Relaxed structures from a DFT study of Cl substituting for Si at the metastable form of the coincidence interface of tetragonal MoSi2(110) with O-terminated α-quartz SiO2(0001)

They can include metastable forms and reference structures, such as a clean host or a free molecule. Learned potentials proposed many of the starting structures, and made any amorphous part.

A periodic cell (Mo47O84Si129), relaxed in r2SCAN with the first 48 atoms held:
260
Lattice="13.5521 0 0 6.7438 11.755 0 -0.3492 -0.0214 22.9423" pbc="T T T"
Si 16.511 5.204 0.283
Si 14.201 8.97 0.311
Si 11.928 5.315 0.405
Si 16.348 10.415 0.366
Si 7.39 2.471 0.475
Si 7.372 5.053 0.524
Si 7.349 10.39 0.49
Si 11.913 10.464 0.505
Si 9.685 6.475 0.552
Si 2.932 2.704 0.697
Mo 14.153 3.912 0.733
Mo 16.514 7.814 0.707
Mo 9.684 11.626 0.666
Mo 9.665 3.846 0.772
Si 14.214 6.468 0.814
Mo 7.365 7.794 0.77
Mo 11.899 7.837 0.845
Mo 18.674 11.575 0.752
Mo 14.141 11.664 0.805
Si 5.2 1.276 0.875
Si 9.543 1.252 0.949
Mo 5.162 3.832 0.851
Si 5.188 6.374 0.884
Si 9.77 9.127 0.893
Si 18.676 9.068 0.992
Si 13.552 1.611 1.136
Si 11.629 4.915 20.429
Si 16.412 6.561 20.674
Si 6.897 3.696 20.789
Si 12.889 10.057 20.752
Si 10.749 0.169 20.889
Si 2.037 1.526 20.91
O 11.441 3.391 20.943
Si 7.869 8.209 20.998
O 2.691 5.187 21.535
O 13.506 8.804 21.571
O 2.252 0.127 21.681
O 7.321 2.45 21.734
O 11.479 5.898 21.707
O 16.265 7.817 21.652
O 6.627 4.956 21.784
O 17.121 10.687 21.896
O 12.354 11.065 21.929
O 11.217 1.247 22.045
O 7.086 9.258 22.014
O 1.825 2.641 22.101
O 8.364 7.029 22.054
Si 11.406 2.902 22.54
Mo 1.786 1.881 2.927
Si 8.559 3.199 2.934
Si 10.793 4.497 2.891
Si 15.299 4.522 2.939
Si 8.54 11.035 2.928
Si 13.057 11.014 2.937
Si 17.54 11.028 2.926
Si 8.522 0.545 3.04
Si 4.017 0.559 2.983
Mo 6.275 1.883 3.045
Mo 10.823 1.866 3.021
Si 4.036 3.224 3.003
Si 13.038 3.299 2.959
Si 6.286 4.475 2.97
Mo 4.024 5.826 3.045
Mo 8.543 5.822 2.974
Mo 13.06 5.835 2.992
Si 6.3 7.112 3.012
Si 10.809 7.128 2.978
Si 15.342 7.141 2.951
Si 8.503 8.406 2.972
Si 13.048 8.45 2.954
Mo 6.286 9.726 3.049
Mo 15.313 9.722 3.046
Si 13.065 0.474 3.112
Si 17.523 8.415 3.053
Mo 10.774 9.74 3.057
Si 5.168 1.241 5.236
Si 9.7 1.251 5.237
Si 2.881 2.544 5.245
Mo 14.184 3.849 5.231
Mo 9.669 3.85 5.234
Si 7.42 5.161 5.233
Si 11.927 5.165 5.235
Si 5.133 6.453 5.248
Si 9.643 6.453 5.218
Si 14.161 6.466 5.215
Si 9.663 9.078 5.245
Si 14.184 9.087 5.245
Si 0.657 1.258 5.291
Si 7.413 2.546 5.256
Si 11.929 2.548 5.256
Mo 5.148 3.849 5.271
Si 2.886 5.158 5.274
Mo 7.402 7.763 5.274
Mo 11.918 7.765 5.263
Mo 16.432 7.767 5.281
Si 5.151 9.078 5.264
Si 7.4 10.366 5.283
Si 11.912 10.374 5.273
Si 16.415 10.371 5.256
Mo 9.638 11.701 5.253
Mo 14.165 11.688 5.269
Mo 18.685 11.685 5.279
Si 3.992 0.593 7.486
Si 8.555 0.6 7.486
Si 13.039 0.592 7.543
Mo 1.745 1.885 7.49
Mo 6.29 1.895 7.511
Mo 10.787 1.907 7.498
Si 8.539 3.198 7.545
Si 6.257 4.498 7.525
Si 10.75 4.467 7.482
Si 15.298 4.468 7.547
Mo 4.013 5.807 7.514
Mo 8.53 5.801 7.521
Mo 13.041 5.805 7.511
Si 10.797 7.118 7.499
Si 15.307 7.123 7.486
Si 8.517 8.411 7.539
Si 17.57 8.425 7.522
Mo 6.263 9.701 7.511
Mo 10.773 9.722 7.511
Mo 15.278 9.735 7.547
Si 8.511 11.038 7.549
Si 13.029 11.034 7.532
Si 17.567 11.052 7.548
Si 4.013 3.196 7.587
Si 13.042 3.194 7.619
Si 6.27 7.106 7.56
Si 13.071 8.437 7.58
Si 5.069 1.256 9.642
Si 11.827 5.024 9.599
Si 14.182 1.359 9.745
Mo 5.13 3.835 9.734
Si 9.653 6.467 9.746
Si 14.254 6.501 9.708
Mo 16.378 7.821 9.684
Si 16.419 10.413 9.746
Mo 9.592 11.687 9.73
Mo 14.131 11.683 9.719
Mo 18.698 11.744 9.719
Si 9.745 1.269 9.755
Si 7.322 2.529 9.792
Mo 9.641 3.849 9.807
Mo 14.143 3.883 9.78
Si 7.407 5.135 9.762
Si 2.919 5.181 9.753
Si 5.049 6.446 9.834
Mo 7.418 7.728 9.774
Mo 12.027 7.777 9.763
Si 5.165 9.101 9.818
Si 9.701 9.067 9.79
Si 7.337 10.332 9.776
Si 11.866 10.38 9.784
Si 2.903 2.571 10.434
Mo 14.228 9.128 10.499
Mo 11.926 2.47 10.765
Si 13.008 5.471 11.539
O 3.832 2.997 11.887
O 9.867 3.672 11.932
Si 6.811 0.45 11.956
Si 7.506 6.761 12.028
Si 8.845 11.426 11.961
Si 16.212 8.015 12.219
Si 12.224 7.613 12.289
O 5.457 1.03 12.648
O 12.381 2.005 12.62
O 0.702 0.091 12.666
O 15.334 9.416 12.722
O 8.6 5.838 12.801
O 10.785 8.094 12.888
O 17.681 8.381 12.883
O 6.175 6.644 12.997
O 15.45 6.718 12.977
O 9.556 10.48 13.036
O 7.802 0.159 13.207
Si 4.545 2.278 13.184
Si 9.356 4.448 13.251
Si 13.279 1.047 13.559
O 13.187 7.812 13.626
Si 5.248 7.695 13.826
Si 10.227 9.268 13.844
Si 15.191 10.59 13.888
O 5.564 3.271 13.969
O 8.237 3.605 14.138
Si 14.254 6.676 14.121
O 3.381 1.682 14.154
O 10.642 4.858 14.181
O 12.331 0.093 14.469
O 14.295 1.857 14.54
O 6.302 8.771 14.456
O 13.311 5.386 14.564
O 16.573 11.04 14.581
O 9.035 8.568 14.656
O 11.424 9.963 14.666
Si 6.844 3.458 14.981
O 4.365 6.954 14.953
O 14.142 10.069 14.987
Si 2.188 1.787 15.269
Si 11.831 5.105 15.259
O 15.122 7.056 15.42
Si 7.618 8.654 15.418
Si 17.805 11.661 15.447
Si 12.679 10.103 15.675
O 6.587 4.791 15.868
O 6.877 2.177 15.994
Si 16.65 6.991 15.962
O 10.734 1.354 16.119
O 2.386 3.175 16.056
O 11.461 6.447 16.119
O 11.893 3.788 16.221
O 7.506 7.27 16.205
O 2.26 0.506 16.279
O 7.692 9.938 16.373
O 12.547 11.527 16.425
O 18.121 10.594 16.633
O 12.594 8.859 16.679
O 3.262 5.613 16.754
O 16.721 8.334 16.828
Si 7.109 5.898 16.928
Si 6.453 1.081 17.119
Si 11.229 2.572 17.084
Si 2.559 4.256 17.238
Si 8.4 11.092 17.245
Si 11.921 7.512 17.258
O 8.45 5.335 17.633
Si 17.409 9.534 17.635
O 14.652 4.638 17.822
O 7.806 0.644 17.921
O 9.921 3.13 17.876
O 5.928 6.288 17.965
O 5.308 1.654 18.118
O 12.338 1.993 18.134
O 13.095 6.835 18.116
O 10.629 7.991 18.13
O 7.204 11.681 18.147
O 9.586 10.45 18.165
O 3.556 3.655 18.334
O 16.227 10.314 18.427
O 4.968 8.806 18.573
Si 9.236 4.379 18.665
Si 14.062 5.768 18.826
Si 15.231 11.442 19.038
Si 13.132 0.916 19.06
Si 4.447 2.59 19.128
Si 5.465 7.343 19.109
Si 10.235 9.258 19.077
O 10.461 5.215 19.34
O 15.284 6.56 19.505
O 8.133 3.914 19.756
O 11.6 9.715 19.82
O 12.032 0.031 19.901
O 13.131 4.988 19.876
O 14.029 10.749 19.853
O 9.435 0.57 20.037
O 0.658 1.62 20.049
O 3.385 1.761 20.032
O 5.51 3.39 20.034
O 4.314 6.621 19.955
O 6.789 7.615 19.995
O 9.121 8.814 20.186

A periodic cell (ClMo47O84Si128), relaxed in r2SCAN with the first 48 atoms held:
260
Lattice="13.5521 0 0 6.7438 11.755 0 -0.3492 -0.0214 22.9423" pbc="T T T"
Si 16.511 5.204 0.283
Si 14.201 8.97 0.311
Si 11.928 5.315 0.405
Si 16.348 10.415 0.366
Si 7.39 2.471 0.475
Si 7.372 5.053 0.524
Si 7.349 10.39 0.49
Si 11.913 10.464 0.505
Si 9.685 6.475 0.552
Si 2.932 2.704 0.697
Mo 14.153 3.912 0.733
Mo 16.514 7.814 0.707
Mo 9.684 11.626 0.666
Mo 9.665 3.846 0.772
Si 14.214 6.468 0.814
Mo 7.365 7.794 0.77
Mo 11.899 7.837 0.845
Mo 18.674 11.575 0.752
Mo 14.141 11.664 0.805
Si 5.2 1.276 0.875
Si 9.543 1.252 0.949
Mo 5.162 3.832 0.851
Si 5.188 6.374 0.884
Si 9.77 9.127 0.893
Si 18.676 9.068 0.992
Si 13.552 1.611 1.136
Si 11.629 4.915 20.429
Si 16.412 6.561 20.674
Si 6.897 3.696 20.789
Si 12.889 10.057 20.752
Si 10.749 0.169 20.889
Si 2.037 1.526 20.91
O 11.441 3.391 20.943
Si 7.869 8.209 20.998
O 2.691 5.187 21.535
O 13.506 8.804 21.571
O 2.252 0.127 21.681
O 7.321 2.45 21.734
O 11.479 5.898 21.707
O 16.265 7.817 21.652
O 6.627 4.956 21.784
O 17.121 10.687 21.896
O 12.354 11.065 21.929
O 11.217 1.247 22.045
O 7.086 9.258 22.014
O 1.825 2.641 22.101
O 8.364 7.029 22.054
Si 11.406 2.902 22.54
Mo 1.794 1.877 2.917
Si 8.571 3.196 2.946
Si 10.802 4.494 2.892
Si 15.306 4.521 2.929
Si 8.547 11.029 2.927
Si 13.067 11.012 2.942
Si 17.545 11.025 2.933
Si 8.531 0.543 3.045
Si 4.026 0.554 2.98
Mo 6.287 1.88 3.044
Mo 10.829 1.864 3.022
Si 4.045 3.22 2.997
Si 13.042 3.299 2.96
Si 6.3 4.472 2.962
Mo 4.03 5.825 3.038
Mo 8.555 5.818 2.971
Mo 13.069 5.834 2.995
Si 6.308 7.109 3.009
Si 10.819 7.124 2.981
Si 15.348 7.141 2.955
Si 8.512 8.405 2.972
Si 13.056 8.448 2.956
Mo 6.292 9.722 3.047
Si 13.068 0.466 3.106
Si 17.529 8.415 3.057
Mo 10.784 9.737 3.055
Mo 15.322 9.721 3.051
Si 5.186 1.234 5.23
Si 2.892 2.535 5.226
Mo 9.693 3.844 5.248
Mo 14.2 3.839 5.223
Si 2.903 5.162 5.245
Si 7.445 5.155 5.231
Si 11.94 5.161 5.248
Si 9.663 6.444 5.222
Si 5.151 6.453 5.238
Si 14.177 6.469 5.226
Si 9.677 9.073 5.242
Mo 9.649 11.7 5.245
Si 0.664 1.245 5.26
Si 9.714 1.245 5.251
Si 7.434 2.54 5.264
Si 11.939 2.545 5.262
Mo 5.17 3.84 5.252
Mo 7.421 7.751 5.261
Mo 11.935 7.763 5.262
Mo 16.445 7.769 5.288
Si 5.157 9.072 5.264
Si 14.2 9.085 5.252
Si 7.409 10.355 5.296
Si 11.929 10.369 5.277
Si 16.428 10.37 5.282
Mo 14.178 11.688 5.278
Mo 18.695 11.688 5.281
Si 4.026 0.562 7.467
Si 8.574 0.582 7.513
Si 13.052 0.57 7.547
Mo 1.77 1.896 7.498
Mo 6.31 1.888 7.522
Mo 10.817 1.899 7.52
Si 4.048 3.203 7.498
Si 6.291 4.499 7.511
Si 15.306 4.493 7.496
Mo 4.045 5.8 7.461
Mo 8.56 5.785 7.517
Mo 13.07 5.796 7.51
Si 6.294 7.132 7.54
Si 10.818 7.111 7.5
Si 15.337 7.158 7.537
Si 8.54 8.398 7.534
Mo 6.302 9.713 7.469
Mo 10.794 9.717 7.508
Si 8.517 11.016 7.536
Si 8.583 3.194 7.552
Si 13.058 3.189 7.585
Si 10.818 4.477 7.573
Si 13.087 8.432 7.575
Si 17.582 8.426 7.58
Mo 15.303 9.749 7.552
Si 13.06 11.027 7.564
Si 17.598 11.018 7.581
Si 2.946 5.166 9.628
Si 5.095 1.234 9.664
Si 14.15 1.297 9.74
Si 2.902 2.454 9.71
Mo 5.131 3.855 9.656
Si 9.714 6.431 9.739
Si 5.162 6.478 9.703
Si 14.181 6.529 9.696
Mo 16.401 7.776 9.733
Mo 9.572 11.658 9.701
Mo 18.713 11.72 9.75
Si 9.786 1.236 9.771
Si 7.37 2.563 9.796
Mo 9.726 3.839 9.822
Mo 14.309 3.87 9.8
Si 7.461 5.095 9.759
Si 12.039 5.073 9.797
Mo 7.466 7.677 9.764
Mo 11.971 7.774 9.757
Si 9.701 9.037 9.788
Si 7.271 10.244 9.778
Si 11.861 10.337 9.794
Si 16.513 10.327 9.79
Mo 14.135 11.687 9.781
Si 5.207 9.003 10.636
Mo 14.34 9.232 10.7
Mo 11.937 2.468 10.808
Si 8.825 11.282 11.943
Si 6.647 0.627 11.956
O 9.943 3.608 11.975
Si 15.546 4.093 11.962
Cl 16.538 6.508 11.97
Si 7.583 6.695 11.976
Si 12.213 7.461 12.096
O 3.457 3.353 12.342
O 4.975 8.877 12.306
O 5.25 1.354 12.435
O 12.45 1.946 12.609
O 14.785 9.594 12.564
O 8.661 5.781 12.777
O 9.478 10.097 12.83
O 7.48 11.719 12.761
O 13.377 6.648 12.866
O 6.263 6.644 12.956
O 11.238 8.045 13.244
Si 4.358 2.4 13.326
Si 9.314 4.353 13.26
O 7.4 0.282 13.354
O 14.943 4.528 13.407
Si 5.465 7.945 13.547
Si 13.254 0.93 13.586
Si 14.899 10.65 13.807
Si 10.334 9.232 13.876
O 8.115 3.519 14.045
Si 14.163 5.818 14.015
O 5.43 3.283 14.138
O 3.317 1.57 14.253
O 10.483 4.74 14.32
O 12.169 0.036 14.394
O 6.588 8.788 14.373
O 16.361 11.078 14.375
O 4.284 7.445 14.548
O 14.214 1.717 14.638
O 11.357 10.264 14.581
O 15.204 6.808 14.751
O 9.266 8.496 14.819
Si 6.801 3.412 15.013
O 13.061 5.219 14.999
O 14.025 10.016 15.012
Si 17.61 11.549 15.324
Si 2.115 1.726 15.356
Si 7.778 8.593 15.449
Si 11.557 4.955 15.502
Si 16.616 6.993 15.529
Si 12.554 10.13 15.672
O 6.619 4.759 15.884
O 6.871 2.121 16.005
O 2.315 3.135 16.093
O 10.575 1.153 16.187
O 7.551 7.22 16.23
O 3.362 5.577 16.275
O 2.233 0.487 16.395
O 11.649 3.602 16.371
O 11.164 6.272 16.366
O 7.771 9.868 16.418
O 17.913 10.351 16.377
O 12.271 8.764 16.463
O 16.421 8.171 16.625
O 12.505 11.47 16.56
Si 7.168 5.841 16.945
Si 2.646 4.361 17.087
Si 6.426 1.064 17.158
Si 11.072 2.341 17.191
Si 11.787 7.456 17.277
Si 8.406 11.035 17.316
Si 17.207 9.337 17.431
O 8.513 5.225 17.59
O 14.789 4.856 17.717
O 7.785 0.628 17.94
O 9.815 2.921 18.042
O 6.007 6.194 18.016
O 13.115 6.934 18.03
O 5.283 1.702 18.116
O 12.257 1.803 18.168
O 3.66 3.818 18.219
O 9.616 10.448 18.226
O 7.182 11.547 18.22
O 10.588 7.951 18.251
O 4.809 8.622 18.336
O 16.13 10.203 18.297
Si 9.241 4.298 18.686
Si 14.068 5.86 18.77
Si 15.231 11.37 18.988
Si 13.127 0.81 19.111
Si 4.425 2.687 19.083
Si 5.451 7.304 19.063
Si 10.235 9.256 19.137
O 10.459 5.159 19.329
O 15.251 6.626 19.542
O 8.118 3.942 19.781
O 13.099 5.029 19.763
O 11.613 9.723 19.826
O 6.753 7.728 19.949
O 14.044 10.722 19.857
O 9.481 0.489 19.951
O 3.314 1.877 19.959
O 5.497 3.411 20.042
O 4.318 6.596 19.954
O 18.811 11.685 19.987
O 0.644 1.581 20.056
O 9.137 8.839 20.256

A periodic cell (Mo47O84Si129), relaxed in r2SCAN with the first 48 atoms held:
260
Lattice="13.5521 0 0 6.7438 11.755 0 -0.3492 -0.0214 22.9423" pbc="T T T"
Si 16.511 5.204 0.283
Si 14.201 8.97 0.311
Si 11.928 5.315 0.405
Si 16.348 10.415 0.366
Si 7.39 2.471 0.475
Si 7.372 5.053 0.524
Si 7.349 10.39 0.49
Si 11.913 10.464 0.505
Si 9.685 6.475 0.552
Si 2.932 2.704 0.697
Mo 14.153 3.912 0.733
Mo 16.514 7.814 0.707
Mo 9.684 11.626 0.666
Mo 9.665 3.846 0.772
Si 14.214 6.468 0.814
Mo 7.365 7.794 0.77
Mo 11.899 7.837 0.845
Mo 18.674 11.575 0.752
Mo 14.141 11.664 0.805
Si 5.2 1.276 0.875
Si 9.543 1.252 0.949
Mo 5.162 3.832 0.851
Si 5.188 6.374 0.884
Si 9.77 9.127 0.893
Si 18.676 9.068 0.992
Si 13.552 1.611 1.136
Si 11.629 4.915 20.429
Si 16.412 6.561 20.674
Si 6.897 3.696 20.789
Si 12.889 10.057 20.752
Si 10.749 0.169 20.889
Si 2.037 1.526 20.91
O 11.441 3.391 20.943
Si 7.869 8.209 20.998
O 2.691 5.187 21.535
O 13.506 8.804 21.571
O 2.252 0.127 21.681
O 7.321 2.45 21.734
O 11.479 5.898 21.707
O 16.265 7.817 21.652
O 6.627 4.956 21.784
O 17.121 10.687 21.896
O 12.354 11.065 21.929
O 11.217 1.247 22.045
O 7.086 9.258 22.014
O 1.825 2.641 22.101
O 8.364 7.029 22.054
Si 11.406 2.902 22.54
Mo 1.793 1.879 2.919
Si 8.568 3.197 2.945
Si 10.799 4.495 2.893
Si 15.305 4.522 2.931
Si 8.546 11.03 2.927
Si 13.067 11.013 2.942
Si 17.543 11.025 2.933
Si 8.529 0.543 3.045
Si 4.025 0.556 2.979
Mo 6.284 1.883 3.046
Mo 10.827 1.864 3.02
Si 4.044 3.223 2.999
Si 13.039 3.299 2.955
Si 6.297 4.474 2.966
Mo 4.03 5.826 3.045
Mo 8.552 5.819 2.972
Mo 13.069 5.835 2.995
Si 6.306 7.109 3.012
Si 10.817 7.125 2.98
Si 15.349 7.141 2.955
Si 8.51 8.406 2.971
Si 13.056 8.448 2.956
Mo 6.29 9.722 3.048
Si 13.066 0.466 3.105
Si 17.528 8.414 3.059
Mo 10.784 9.739 3.054
Mo 15.322 9.719 3.054
Si 5.186 1.239 5.231
Si 9.708 1.246 5.248
Si 2.891 2.537 5.23
Mo 9.687 3.846 5.244
Mo 14.194 3.84 5.22
Si 7.439 5.157 5.236
Si 11.935 5.162 5.247
Si 9.661 6.447 5.22
Si 5.149 6.454 5.245
Si 14.174 6.47 5.226
Si 9.677 9.077 5.242
Mo 9.648 11.703 5.242
Si 0.661 1.247 5.256
Si 7.429 2.544 5.265
Si 11.933 2.545 5.256
Mo 5.163 3.849 5.265
Si 2.899 5.163 5.256
Mo 7.419 7.755 5.263
Mo 11.933 7.765 5.258
Mo 16.446 7.764 5.305
Si 5.155 9.073 5.268
Si 14.198 9.085 5.251
Si 7.408 10.358 5.295
Si 11.929 10.373 5.277
Si 16.427 10.37 5.282
Mo 14.177 11.689 5.277
Mo 18.691 11.688 5.276
Si 4.03 0.572 7.467
Si 8.57 0.586 7.512
Si 13.049 0.571 7.538
Mo 1.767 1.894 7.49
Mo 6.308 1.894 7.517
Mo 10.81 1.897 7.51
Si 4.045 3.209 7.521
Si 6.281 4.504 7.535
Si 15.28 4.484 7.479
Mo 4.035 5.809 7.507
Mo 8.556 5.791 7.514
Mo 13.057 5.801 7.505
Si 6.301 7.138 7.533
Si 10.815 7.117 7.497
Si 15.315 7.149 7.55
Si 8.543 8.406 7.532
Mo 6.303 9.719 7.468
Mo 10.796 9.724 7.505
Mo 15.3 9.747 7.546
Si 8.521 11.021 7.531
Si 8.575 3.198 7.553
Si 13.041 3.183 7.577
Si 10.808 4.477 7.562
Si 13.085 8.434 7.573
Si 17.578 8.43 7.585
Si 13.063 11.03 7.565
Si 17.596 11.019 7.579
Si 2.81 5.142 9.615
Si 0.592 1.274 9.73
Si 5.097 1.268 9.664
Si 2.862 2.469 9.726
Mo 5.117 3.892 9.704
Si 9.718 6.436 9.732
Si 5.172 6.587 9.736
Mo 9.585 11.671 9.693
Mo 18.712 11.709 9.743
Si 9.787 1.245 9.765
Si 7.351 2.581 9.797
Mo 9.718 3.842 9.814
Mo 14.221 3.828 9.759
Si 7.476 5.107 9.757
Si 12.012 5.084 9.78
Si 14.17 6.507 9.753
Mo 7.478 7.695 9.767
Mo 11.969 7.781 9.752
Mo 16.382 7.779 9.755
Si 9.716 9.053 9.784
Si 7.301 10.274 9.758
Si 11.883 10.351 9.796
Si 16.488 10.366 9.788
Mo 14.135 11.709 9.775
Si 5.268 9.068 10.63
Mo 14.367 9.203 10.687
Mo 11.945 2.49 10.804
Si 3.759 6.007 11.517
Si 15.753 4.146 11.914
Si 8.844 11.29 11.934
Si 6.674 0.58 11.972
O 9.974 3.587 11.966
Si 7.651 6.726 11.986
Si 12.206 7.484 12.088
O 5.009 8.912 12.299
O 3.373 3.068 12.418
O 5.264 1.214 12.507
O 12.479 1.954 12.601
O 14.819 9.585 12.562
O 7.489 11.713 12.739
O 8.721 5.777 12.753
O 9.501 10.114 12.827
O 13.39 6.7 12.851
O 6.384 6.732 13.028
O 11.221 8.04 13.242
O 7.495 0.286 13.342
Si 9.351 4.343 13.251
O 14.995 4.606 13.289
Si 4.386 2.268 13.394
Si 13.291 0.944 13.576
Si 5.503 8.006 13.558
Si 14.949 10.635 13.804
Si 10.335 9.235 13.878
O 8.14 3.531 14.041
Si 14.195 5.837 13.959
O 5.462 3.243 14.104
O 10.526 4.719 14.309
O 12.211 0.063 14.408
O 3.429 1.458 14.42
O 6.56 8.877 14.431
O 16.414 11.045 14.384
O 4.293 7.442 14.486
O 14.287 1.714 14.607
O 11.369 10.248 14.589
O 15.24 6.832 14.685
O 9.246 8.499 14.798
O 13.112 5.197 14.945
Si 6.818 3.409 14.998
O 14.048 10.027 15.004
Si 17.648 11.561 15.329
Si 2.148 1.722 15.399
Si 11.611 4.949 15.478
Si 16.634 7.014 15.493
Si 7.776 8.615 15.465
Si 12.579 10.133 15.668
O 6.619 4.759 15.865
O 6.889 2.127 16.003
O 2.327 3.173 16.059
O 10.59 1.175 16.171
O 7.535 7.226 16.216
O 3.364 5.61 16.269
O 11.219 6.276 16.331
O 11.7 3.61 16.374
O 7.817 9.874 16.448
O 17.955 10.384 16.406
O 2.187 0.544 16.507
O 12.312 8.77 16.47
O 16.448 8.206 16.574
O 12.52 11.476 16.552
Si 7.165 5.841 16.932
Si 2.656 4.382 17.075
Si 6.435 1.071 17.154
Si 11.096 2.352 17.183
Si 11.808 7.459 17.265
Si 17.222 9.352 17.424
Si 8.41 11.038 17.372
O 8.512 5.23 17.582
O 14.797 4.862 17.714
O 7.79 0.635 17.942
O 9.838 2.938 18.029
O 6.008 6.192 18.01
O 13.121 6.935 18.04
O 5.288 1.708 18.11
O 12.271 1.786 18.16
O 3.669 3.825 18.203
O 10.592 7.952 18.223
O 4.805 8.615 18.334
O 16.129 10.203 18.287
O 9.638 10.459 18.258
O 7.17 11.487 18.284
Si 9.242 4.303 18.68
Si 14.072 5.856 18.772
Si 15.232 11.369 18.985
Si 13.127 0.8 19.123
Si 4.426 2.692 19.076
Si 5.451 7.3 19.061
Si 10.245 9.241 19.137
O 10.456 5.166 19.332
O 15.252 6.627 19.543
O 8.117 3.937 19.772
O 13.1 5.024 19.762
O 11.621 9.697 19.83
O 9.482 0.487 19.949
O 6.751 7.728 19.949
O 14.043 10.722 19.853
O 3.311 1.885 19.953
O 5.496 3.412 20.041
O 4.319 6.593 19.954
O 18.809 11.682 19.997
O 0.644 1.585 20.058
O 9.143 8.818 20.25
